Relaxed surfaces of Mg4Rh7P6 (Im-3m)

Miller indices refer to the conventional cell with roughly a = 7.8 Å. A slab's termination, or an adsorbate's site, needn't be the most stable one. Unless it was free, the lattice is the bulk crystal's, which may come from another functional.

A (111) slab (16 Mg, 24 P and 28 Rh atoms), relaxed in RPBE with the first 47 atoms held:
68
Lattice="11.2424 0 0 5.6212 9.7362 0 0 0 22.6914" pbc="T T F"
Mg 0 0 5.954
P 11.242 4.312 5.975
P 9.355 7.58 5.975
P 13.129 7.58 5.975
Rh 9.854 2.457 6.335
Rh 12.631 2.457 6.335
Mg 8.547 4.934 6.271
Mg 13.938 4.934 6.271
Rh 7.055 7.306 6.335
Rh 15.43 7.306 6.335
Mg 11.242 9.604 6.271
Rh 8.443 9.71 6.335
Rh 14.042 9.71 6.335
P 3.765 2.174 6.49
P 7.478 2.174 6.49
P 5.621 5.389 6.49
Rh 11.242 6.491 7.456
P 1.797 1.037 8.215
P 9.446 1.037 8.215
P 5.621 7.662 8.215
Rh 4.216 0.811 8.534
Rh 7.027 0.811 8.534
Rh 2.811 3.245 8.534
Mg 5.621 3.245 8.534
Rh 8.432 3.245 8.534
Mg 11.242 3.245 8.534
Rh 4.216 5.679 8.534
Rh 7.027 5.679 8.534
Mg 8.432 8.114 8.534
Mg 14.053 8.114 8.534
P 9.446 5.454 8.854
P 13.039 5.454 8.854
P 11.242 8.565 8.854
Rh 0 0 9.682
P 5.621 1.171 10.51
P 3.825 4.283 10.51
P 7.418 4.283 10.51
Mg 2.811 1.623 10.829
Mg 8.432 1.623 10.829
Rh 9.837 4.057 10.829
Rh 12.648 4.057 10.829
Mg 5.621 6.491 10.829
Rh 8.432 6.491 10.829
Mg 11.242 6.491 10.829
Rh 14.053 6.491 10.829
Rh 9.837 8.925 10.829
Rh 12.648 8.925 10.829
P 11.242 2.079 11.205
P 7.422 8.697 11.205
P 15.063 8.697 11.205
Rh 5.621 3.245 11.925
P 11.242 4.374 12.855
P 9.409 7.549 12.855
P 13.076 7.549 12.855
Rh 2.861 0.011 13.078
Rh 8.382 0.011 13.078
Mg 5.621 0.151 13.094
Rh 1.44 2.472 13.078
Rh 9.803 2.472 13.078
Mg 2.942 4.792 13.094
Mg 8.301 4.792 13.094
Rh 4.2 7.254 13.078
Rh 7.042 7.254 13.078
Mg 0 0 13.429
P 3.732 2.154 13.392
P 7.511 2.154 13.392
P 5.621 5.427 13.392
Rh 11.242 6.491 13.737

A (111) slab with C added as an adsorbate (1 C, 16 Mg, 24 P and 28 Rh atoms), relaxed in RPBE with the first 35 atoms held:
69
Lattice="11.2424 0 0 5.6212 9.7362 0 0 0 22.6914" pbc="T T F"
Rh 11.242 6.491 6.462
Mg 0 0 6.795
P 3.723 2.149 6.79
P 7.52 2.149 6.79
P 5.621 5.438 6.79
Rh 2.852 0.01 7.133
Rh 8.39 0.01 7.133
Mg 5.621 0.153 7.099
Rh 1.435 2.465 7.133
Rh 9.807 2.465 7.133
Mg 2.943 4.792 7.099
Mg 8.3 4.792 7.099
Rh 4.204 7.261 7.133
Rh 7.038 7.261 7.133
P 11.242 4.37 7.34
P 9.406 7.551 7.34
P 13.079 7.551 7.34
Rh 5.621 3.245 8.215
P 11.242 2.074 9.043
P 7.418 8.699 9.043
P 15.067 8.699 9.043
Mg 2.811 1.623 9.362
Mg 8.432 1.623 9.362
Rh 9.837 4.057 9.362
Rh 12.648 4.057 9.362
Mg 5.621 6.491 9.362
Rh 8.432 6.491 9.362
Mg 11.242 6.491 9.362
Rh 14.053 6.491 9.362
Rh 9.837 8.925 9.362
Rh 12.648 8.925 9.362
P 5.621 1.171 9.682
P 3.825 4.283 9.682
P 7.418 4.283 9.682
Rh 0 0 10.51
P 9.453 5.458 11.277
P 13.033 5.457 11.278
P 11.242 8.558 11.278
Rh 7.006 0.834 11.642
Rh 8.433 3.234 11.642
Rh 4.226 5.651 11.642
Rh 7.017 5.687 11.642
Mg 14.015 8.092 11.635
Rh 4.181 0.79 11.683
Rh 2.774 3.226 11.683
Mg 11.244 3.308 11.652
Mg 8.487 8.083 11.652
Mg 5.664 3.27 11.827
P 1.809 1.045 11.959
P 9.433 1.03 12.006
P 5.609 7.654 12.006
Rh 11.263 6.503 12.67
P 3.942 2.276 13.598
P 7.541 2.179 13.729
P 5.658 5.441 13.729
Rh 9.903 2.46 13.833
Rh 7.081 7.346 13.833
Mg 8.547 4.935 13.893
Mg 13.898 4.96 13.899
Rh 15.419 7.288 13.86
Mg 11.245 9.555 13.899
Rh 14.021 9.709 13.86
Rh 2.798 0.083 14.075
Rh 1.471 2.382 14.075
P 11.216 4.324 14.234
P 9.352 7.552 14.234
P 13.116 7.573 14.175
Mg 16.757 9.675 14.366
C 1.821 1.051 15.345

A (111) slab with C added as an adsorbate (1 C, 16 Mg, 24 P and 28 Rh atoms), relaxed in RPBE with the first 35 atoms held:
69
Lattice="11.2424 0 0 5.6212 9.7362 0 0 0 22.6914" pbc="T T F"
Rh 11.242 6.491 6.462
Mg 0 0 6.795
P 3.723 2.149 6.79
P 7.52 2.149 6.79
P 5.621 5.438 6.79
Rh 2.852 0.01 7.133
Rh 8.39 0.01 7.133
Mg 5.621 0.153 7.099
Rh 1.435 2.465 7.133
Rh 9.807 2.465 7.133
Mg 2.943 4.792 7.099
Mg 8.3 4.792 7.099
Rh 4.204 7.261 7.133
Rh 7.038 7.261 7.133
P 11.242 4.37 7.34
P 9.406 7.551 7.34
P 13.079 7.551 7.34
Rh 5.621 3.245 8.215
P 11.242 2.074 9.043
P 7.418 8.699 9.043
P 15.067 8.699 9.043
Mg 2.811 1.623 9.362
Mg 8.432 1.623 9.362
Rh 9.837 4.057 9.362
Rh 12.648 4.057 9.362
Mg 5.621 6.491 9.362
Rh 8.432 6.491 9.362
Mg 11.242 6.491 9.362
Rh 14.053 6.491 9.362
Rh 9.837 8.925 9.362
Rh 12.648 8.925 9.362
P 5.621 1.171 9.682
P 3.825 4.283 9.682
P 7.418 4.283 9.682
Rh 0 0 10.51
P 9.413 5.434 11.251
P 13.03 5.465 11.286
P 11.248 8.552 11.286
Rh 4.231 0.83 11.642
Rh 7.058 0.795 11.648
Rh 2.834 3.249 11.642
Rh 8.419 3.23 11.631
Mg 11.254 3.272 11.625
Rh 4.217 5.715 11.648
Rh 7.006 5.676 11.631
Mg 8.46 8.11 11.625
Mg 13.925 8.04 11.844
Mg 5.623 3.247 11.921
P 9.453 1.034 12.011
P 5.622 7.669 12.011
P 1.815 1.048 12.06
Rh 11.115 6.417 12.587
P 3.77 2.177 13.697
P 7.513 2.189 13.683
P 5.652 5.412 13.683
Rh 9.891 2.526 13.85
Rh 12.667 2.501 13.883
Mg 8.558 4.941 13.881
Mg 13.87 5.146 13.888
Rh 7.133 7.303 13.85
Mg 11.391 9.439 13.888
Rh 8.499 9.719 13.883
Rh 8.506 0.07 13.966
Rh 4.314 7.331 13.966
P 11.259 4.377 14.122
P 9.42 7.562 14.122
Mg 0.068 0.04 14.613
P 13.573 7.836 15.327
C 15.107 8.722 15.402

A (111) slab with C added as an adsorbate (1 C, 16 Mg, 24 P and 28 Rh atoms), relaxed in RPBE with the first 35 atoms held:
69
Lattice="11.2424 0 0 5.6212 9.7362 0 0 0 22.6914" pbc="T T F"
Rh 11.242 6.491 6.462
Mg 0 0 6.795
P 3.723 2.149 6.79
P 7.52 2.149 6.79
P 5.621 5.438 6.79
Rh 2.852 0.01 7.133
Rh 8.39 0.01 7.133
Mg 5.621 0.153 7.099
Rh 1.435 2.465 7.133
Rh 9.807 2.465 7.133
Mg 2.943 4.792 7.099
Mg 8.3 4.792 7.099
Rh 4.204 7.261 7.133
Rh 7.038 7.261 7.133
P 11.242 4.37 7.34
P 9.406 7.551 7.34
P 13.079 7.551 7.34
Rh 5.621 3.245 8.215
P 11.242 2.074 9.043
P 7.418 8.699 9.043
P 15.067 8.699 9.043
Mg 2.811 1.623 9.362
Mg 8.432 1.623 9.362
Rh 9.837 4.057 9.362
Rh 12.648 4.057 9.362
Mg 5.621 6.491 9.362
Rh 8.432 6.491 9.362
Mg 11.242 6.491 9.362
Rh 14.053 6.491 9.362
Rh 9.837 8.925 9.362
Rh 12.648 8.925 9.362
P 5.621 1.171 9.682
P 3.825 4.283 9.682
P 7.418 4.283 9.682
Rh 0 0 10.51
P 9.439 5.443 11.265
P 13.023 5.472 11.285
P 11.23 8.577 11.314
Rh 4.207 0.851 11.62
Rh 8.416 3.219 11.642
Mg 11.221 3.287 11.649
Rh 4.233 5.704 11.646
Rh 7.019 5.656 11.622
Mg 8.477 8.104 11.611
Rh 7.05 0.786 11.654
Rh 2.818 3.266 11.654
Mg 13.97 8.029 11.744
P 9.421 1.004 12.006
P 1.792 1.064 12.001
Mg 5.623 3.234 11.958
P 5.658 7.66 11.95
Rh 11.122 6.511 12.753
P 7.488 2.127 13.722
P 3.713 2.235 13.727
P 5.697 5.35 13.691
Rh 2.795 0.006 13.837
Rh 7.108 7.291 13.809
Rh 9.819 2.417 13.885
Rh 12.603 2.513 13.864
Mg 8.56 4.936 13.87
Mg 13.848 5.112 13.874
Rh 4.362 7.286 13.938
Rh 14.012 9.586 13.921
Mg 5.538 0.255 13.963
Mg 0.028 0.018 14.235
P 11.186 4.309 14.228
P 9.323 7.625 14.162
C 13.851 7.666 14.51
P 12.137 7.656 14.734

A (111) slab (16 Mg, 24 P and 28 Rh atoms), relaxed in RPBE with the first 35 atoms held:
68
Lattice="11.2424 0 0 5.6212 9.7362 0 0 0 22.6914" pbc="T T F"
Rh 11.242 6.491 6.462
Mg 0 0 6.795
P 3.723 2.149 6.79
P 7.52 2.149 6.79
P 5.621 5.438 6.79
Rh 2.852 0.01 7.133
Rh 8.39 0.01 7.133
Mg 5.621 0.153 7.099
Rh 1.435 2.465 7.133
Rh 9.807 2.465 7.133
Mg 2.943 4.792 7.099
Mg 8.3 4.792 7.099
Rh 4.204 7.261 7.133
Rh 7.038 7.261 7.133
P 11.242 4.37 7.34
P 9.406 7.551 7.34
P 13.079 7.551 7.34
Rh 5.621 3.245 8.215
P 11.242 2.074 9.043
P 7.418 8.699 9.043
P 15.067 8.699 9.043
Mg 2.811 1.623 9.362
Mg 8.432 1.623 9.362
Rh 9.837 4.057 9.362
Rh 12.648 4.057 9.362
Mg 5.621 6.491 9.362
Rh 8.432 6.491 9.362
Mg 11.242 6.491 9.362
Rh 14.053 6.491 9.362
Rh 9.837 8.925 9.362
Rh 12.648 8.925 9.362
P 5.621 1.171 9.682
P 3.825 4.283 9.682
P 7.418 4.283 9.682
Rh 0 0 10.51
P 9.446 5.459 11.277
P 13.033 5.457 11.277
P 11.24 8.563 11.278
Rh 4.209 0.828 11.638
Rh 7.031 0.828 11.64
Rh 2.818 3.236 11.642
Rh 8.421 3.236 11.641
Mg 11.24 3.313 11.644
Rh 4.228 5.68 11.641
Rh 7.01 5.68 11.64
Mg 8.481 8.088 11.642
Mg 13.993 8.082 11.647
P 1.795 1.04 12.016
P 9.444 1.04 12.017
Mg 5.619 3.248 11.978
P 5.617 7.663 12.016
Rh 11.236 6.496 12.691
P 3.749 2.173 13.722
P 7.488 2.17 13.722
P 5.619 5.407 13.721
Rh 9.852 2.469 13.861
Rh 12.625 2.47 13.859
Mg 8.553 4.944 13.883
Mg 13.92 4.948 13.882
Rh 7.062 7.307 13.857
Rh 15.417 7.305 13.861
Mg 11.239 9.613 13.886
Rh 8.448 9.708 13.859
Rh 14.032 9.708 13.86
Mg 11.24 0.004 14.246
P 11.237 4.328 14.206
P 9.363 7.579 14.201
P 13.113 7.58 14.206
